Relaxed structures from a DFT study of the aqueous cleavage of the Ti-O bond of Ti(OH)3-OTi(OH)3 (a cluster model of TiO2) by acid hydrolysis with H3O⁺; 3 further explicit waters, hydrolysis

They can include metastable forms and fragments. Learned potentials proposed many of the starting structures.

The reactants' complex (15 H, 11 O and 2 Ti atoms, charge +1, singlet), relaxed in B3LYP-D4 in a continuum of water:
28
pbc="F F F"
O 3.507 0.255 0.057
Ti 1.721 0.05 0.23
O 1.952 -2.036 0.35
O 0.841 -0.019 1.84
O 0.711 -0.09 -1.233
Ti -1.016 -0.175 -1.878
O -1.954 -1.045 -0.578
O -1.124 -1.02 -3.484
O 1.471 2.151 0.273
O -0.388 -3.192 0.261
O -1.6 1.52 -2.059
O -1.829 0.486 1.662
O -1.117 2.75 0.331
H 3.995 0.292 -0.783
H 1.068 -2.531 0.339
H 1.289 0.036 2.7
H -2.07 -0.551 0.277
H -0.982 -1.972 -3.619
H 0.515 2.454 0.306
H 2.511 -2.44 -0.333
H -0.703 -3.503 1.123
H -1.014 -2.476 -0.006
H -1.508 2.117 -1.272
H 1.892 2.638 -0.455
H -2.341 0.397 2.479
H -0.894 0.255 1.887
H -1.502 2.049 0.915
H -1.429 3.602 0.672

The products' complex (15 H, 11 O and 2 Ti atoms, charge +1, singlet), relaxed in B3LYP-D4 in a continuum of water:
28
pbc="F F F"
O 0.632 -1.388 -1.472
Ti -0.959 -0.672 -2.125
O -2.312 -1.191 -1.095
O -1.209 -1.175 -3.84
O -0.772 1.153 -1.964
Ti 0.665 1.012 1.611
O 1.229 1.908 3.101
O -0.372 2.019 0.553
O 2.429 1.549 0.608
O 2.708 0.425 -1.73
O 1.022 -0.696 1.156
O -0.936 0.25 2.762
O -2.486 -1.586 1.571
H 0.9 -2.295 -1.694
H -2.386 -1.347 -0.115
H -1.963 -1.675 -4.194
H 1.763 1.497 3.801
H -0.542 1.753 -0.393
H 2.605 2.5 0.525
H 2.017 -0.279 -1.71
H 2.578 1.136 -0.304
H 3.55 -0.043 -1.835
H -0.456 1.718 -2.688
H 0.902 -1.007 0.221
H -1.543 -0.415 2.335
H -1.493 0.888 3.237
H -3.409 -1.565 1.874
H -2.164 -2.473 1.803
